Relaxed structures: P-3m1 TiS2(0001) on P42/mnm SnO2(101)

8 cells of TiS2(0001) on 3 of SnO2(101), with [1-100] along [10-1]; the film is strained by +4.5% and −3.0% in the plane and −0.2% along its normal. The learned potential PET-MAD placed the film on the substrate, for up to three pairs of terminations. DFT then relaxed up to 6 Å on each side of the interface, with the rest of the substrate held and the rest of the film rigid, and the same atoms of each slab alone.

The interface (84 O, 64 S, 42 Sn and 32 Ti atoms), relaxed in r2SCAN+rVV10:
222
Lattice="0 5.7317 0 -14.2559 0 0 0 0 53.76" pbc="T T F"
O -13.379 0.989 6.91
O -8.627 0.989 6.91
O -3.876 0.989 6.91
O -12.761 3.851 6.909
O -8.009 3.851 6.909
O -3.257 3.851 6.909
Sn -12.061 2.227 7.782
Sn -7.309 2.227 7.782
Sn -2.557 2.227 7.782
Sn -14.074 5.092 7.783
Sn -9.322 5.092 7.783
Sn -4.57 5.092 7.783
O -10.97 0.513 8.481
O -6.218 0.513 8.481
O -1.466 0.513 8.481
O -10.415 3.379 8.483
O -5.663 3.379 8.483
O -0.911 3.379 8.483
O -12.801 2.027 9.664
O -8.049 2.027 9.664
O -3.297 2.027 9.664
O -13.335 4.892 9.665
O -8.584 4.892 9.665
O -3.832 4.892 9.665
Sn -11.848 0.357 10.39
Sn -7.097 0.357 10.39
Sn -2.345 0.357 10.39
Sn -9.536 3.222 10.39
Sn -4.784 3.222 10.39
Sn -0.032 3.222 10.39
O -10.431 1.568 11.211
O -5.679 1.568 11.211
O -0.927 1.568 11.211
O -10.956 4.433 11.209
O -6.204 4.433 11.209
O -1.452 4.433 11.209
O -12.803 0.232 12.238
O -8.052 0.232 12.238
O -3.299 0.232 12.238
O -13.332 3.098 12.238
O -8.58 3.098 12.238
O -3.828 3.098 12.238
Sn -9.504 1.436 13.05
Sn -4.752 1.436 13.05
Sn 0 1.436 13.05
Sn -11.88 4.302 13.05
Sn -7.128 4.302 13.05
Sn -2.376 4.302 13.05
O -10.956 2.64 13.862
O -6.204 2.64 13.862
O -1.452 2.64 13.862
O -10.427 5.506 13.862
O -5.676 5.506 13.862
O -0.923 5.506 13.862
O -13.332 1.306 14.895
O -8.58 1.306 14.895
O -3.828 1.306 14.895
O -12.803 4.172 14.895
O -8.052 4.172 14.895
O -3.299 4.172 14.895
Sn -11.88 2.51 15.707
Sn -7.128 2.51 15.707
Sn -2.376 2.51 15.707
Sn -9.504 5.376 15.707
Sn -4.752 5.376 15.707
Sn 0 5.376 15.707
O -10.956 0.848 16.519
O -6.204 0.848 16.519
O -1.452 0.848 16.519
O -10.427 3.714 16.519
O -5.676 3.714 16.519
O -0.923 3.714 16.519
O -12.803 2.38 17.552
O -8.052 2.38 17.552
O -3.299 2.38 17.552
O -13.332 5.246 17.552
O -8.58 5.246 17.552
O -3.828 5.246 17.552
Sn -11.88 0.718 18.364
Sn -7.128 0.718 18.364
Sn -2.376 0.718 18.364
Sn -9.504 3.584 18.364
Sn -4.752 3.584 18.364
Sn 0 3.584 18.364
O -10.427 1.922 19.176
O -5.676 1.922 19.176
O -0.923 1.922 19.176
O -10.956 4.788 19.176
O -6.204 4.788 19.176
O -1.452 4.788 19.176
O -12.8 0.596 20.21
O -8.048 0.588 20.211
O -3.297 0.596 20.207
O -13.335 3.462 20.207
O -8.584 3.453 20.211
O -3.832 3.462 20.21
Sn -14.231 1.8 21.019
Sn -9.474 1.789 21.026
Sn -4.728 1.801 21.021
Sn -11.904 4.667 21.021
Sn -7.158 4.654 21.026
Sn -2.401 4.666 21.019
O -5.665 0.117 21.743
O -10.966 2.983 21.743
O -10.414 0.116 21.769
O -0.92 0.129 21.76
O -6.218 2.982 21.769
O -1.456 2.995 21.761
O -8.6 1.649 22.946
O -3.833 1.642 22.919
O -13.354 1.65 22.926
O -12.799 4.508 22.919
O -8.031 4.515 22.946
O -3.276 4.516 22.926
Sn -11.723 2.792 23.608
Sn -2.222 2.803 23.631
Sn -4.909 5.657 23.608
Sn -0.154 5.669 23.63
Sn -6.973 2.799 23.657
Sn -9.659 5.665 23.657
O -11.021 1.161 24.465
O -6.217 1.164 24.469
O -1.476 1.187 24.487
O -10.414 4.03 24.469
O -5.612 4.027 24.465
O -0.9 4.054 24.486
S -7.431 2.707 26.873
S -3.817 2.686 26.915
S -12.812 5.552 26.914
S -9.198 5.574 26.873
S -11.021 2.705 26.966
S -0.302 2.679 26.996
S -2.073 5.545 26.996
S -5.608 5.571 26.966
Ti -3.842 0.734 28.347
Ti -11.014 0.754 28.31
Ti -7.409 0.759 28.3
Ti -12.788 3.6 28.346
Ti -9.221 3.626 28.301
Ti -5.616 3.619 28.31
Ti -0.315 0.737 28.383
Ti -2.059 3.603 28.384
S -12.753 1.67 29.744
S -9.197 1.69 29.677
S -5.656 1.705 29.712
S -3.877 4.536 29.745
S -10.975 4.571 29.712
S -7.433 4.556 29.677
S -2.09 1.679 29.78
S -0.284 4.545 29.78
S -10.989 2.574 32.644
S -7.425 2.574 32.644
S -3.861 2.574 32.644
S -0.297 2.574 32.644
S -12.771 5.439 32.644
S -9.207 5.439 32.644
S -5.643 5.439 32.644
S -2.079 5.439 32.644
Ti -10.99 0.639 34.041
Ti -7.426 0.639 34.041
Ti -3.862 0.639 34.041
Ti -0.298 0.639 34.041
Ti -12.772 3.505 34.041
Ti -9.208 3.505 34.041
Ti -5.644 3.505 34.041
Ti -2.08 3.505 34.041
S -12.771 1.571 35.438
S -9.207 1.571 35.438
S -5.643 1.571 35.438
S -2.079 1.571 35.438
S -10.989 4.436 35.438
S -7.425 4.436 35.438
S -3.861 4.436 35.438
S -0.297 4.436 35.438
S -10.989 2.574 38.357
S -7.425 2.574 38.357
S -3.861 2.574 38.357
S -0.297 2.574 38.357
S -12.771 5.439 38.357
S -9.207 5.439 38.357
S -5.643 5.439 38.357
S -2.079 5.439 38.357
Ti -10.99 0.639 39.754
Ti -7.426 0.639 39.754
Ti -3.862 0.639 39.754
Ti -0.298 0.639 39.754
Ti -12.772 3.505 39.754
Ti -9.208 3.505 39.754
Ti -5.644 3.505 39.754
Ti -2.08 3.505 39.754
S -12.771 1.571 41.151
S -9.207 1.571 41.151
S -5.643 1.571 41.151
S -2.079 1.571 41.151
S -10.989 4.436 41.151
S -7.425 4.436 41.151
S -3.861 4.436 41.151
S -0.297 4.436 41.151
S -10.991 2.463 44.058
S -7.427 2.463 44.058
S -3.863 2.463 44.058
S -0.299 2.463 44.058
S -12.773 5.329 44.058
S -9.209 5.329 44.058
S -5.645 5.329 44.058
S -2.081 5.329 44.058
Ti -10.995 0.516 45.451
Ti -7.431 0.516 45.451
Ti -3.867 0.516 45.451
Ti -0.303 0.516 45.451
Ti -12.777 3.381 45.451
Ti -9.213 3.381 45.451
Ti -5.649 3.381 45.451
Ti -2.085 3.381 45.451
S -12.773 1.451 46.853
S -9.209 1.451 46.853
S -5.645 1.451 46.853
S -2.081 1.451 46.853
S -10.991 4.317 46.853
S -7.427 4.317 46.853
S -3.863 4.317 46.853
S -0.299 4.317 46.853

The strained slab of P-3m1 TiS2(0001) alone (64 S and 32 Ti atoms), relaxed in r2SCAN+rVV10:
96
Lattice="0 5.7317 0 -14.2559 0 0 0 0 33.6" pbc="T T F"
S -10.99 2.693 6.845
S -7.426 2.693 6.845
S -3.862 2.693 6.845
S -0.298 2.693 6.845
S -12.772 5.559 6.845
S -9.208 5.559 6.845
S -5.644 5.559 6.845
S -2.08 5.559 6.845
Ti -10.988 0.753 8.244
Ti -7.424 0.753 8.244
Ti -3.86 0.753 8.244
Ti -0.296 0.753 8.244
Ti -12.77 3.619 8.244
Ti -9.206 3.619 8.244
Ti -5.642 3.619 8.244
Ti -2.078 3.619 8.244
S -12.771 1.682 9.639
S -9.207 1.682 9.639
S -5.643 1.682 9.639
S -2.079 1.682 9.639
S -10.989 4.548 9.639
S -7.425 4.548 9.639
S -3.861 4.548 9.639
S -0.297 4.548 9.639
S -10.984 2.571 12.546
S -7.42 2.571 12.546
S -3.856 2.571 12.546
S -0.292 2.571 12.546
S -12.766 5.437 12.546
S -9.202 5.437 12.546
S -5.638 5.437 12.546
S -2.074 5.437 12.546
Ti -10.985 0.636 13.943
Ti -7.421 0.636 13.943
Ti -3.857 0.636 13.943
Ti -0.293 0.636 13.943
Ti -12.767 3.502 13.943
Ti -9.203 3.502 13.943
Ti -5.639 3.502 13.943
Ti -2.075 3.502 13.943
S -12.766 1.568 15.34
S -9.202 1.568 15.34
S -5.638 1.568 15.34
S -2.074 1.568 15.34
S -10.984 4.434 15.34
S -7.42 4.434 15.34
S -3.856 4.434 15.34
S -0.292 4.434 15.34
S -10.984 2.571 18.258
S -7.42 2.571 18.258
S -3.856 2.571 18.258
S -0.292 2.571 18.258
S -12.766 5.437 18.258
S -9.202 5.437 18.258
S -5.638 5.437 18.258
S -2.074 5.437 18.258
Ti -10.985 0.636 19.655
Ti -7.421 0.636 19.655
Ti -3.857 0.636 19.655
Ti -0.293 0.636 19.655
Ti -12.767 3.502 19.655
Ti -9.203 3.502 19.655
Ti -5.639 3.502 19.655
Ti -2.075 3.502 19.655
S -12.766 1.568 21.053
S -9.202 1.568 21.053
S -5.638 1.568 21.053
S -2.074 1.568 21.053
S -10.984 4.434 21.053
S -7.42 4.434 21.053
S -3.856 4.434 21.053
S -0.292 4.434 21.053
S -10.986 2.46 23.959
S -7.422 2.46 23.959
S -3.858 2.46 23.959
S -0.294 2.46 23.959
S -12.768 5.326 23.959
S -9.204 5.326 23.959
S -5.64 5.326 23.959
S -2.076 5.326 23.959
Ti -10.99 0.513 25.353
Ti -7.426 0.513 25.353
Ti -3.862 0.513 25.353
Ti -0.298 0.513 25.353
Ti -12.772 3.379 25.353
Ti -9.208 3.379 25.353
Ti -5.644 3.379 25.353
Ti -2.08 3.379 25.353
S -12.768 1.448 26.755
S -9.204 1.448 26.755
S -5.64 1.448 26.755
S -2.076 1.448 26.755
S -10.986 4.314 26.755
S -7.422 4.314 26.755
S -3.858 4.314 26.755
S -0.294 4.314 26.755
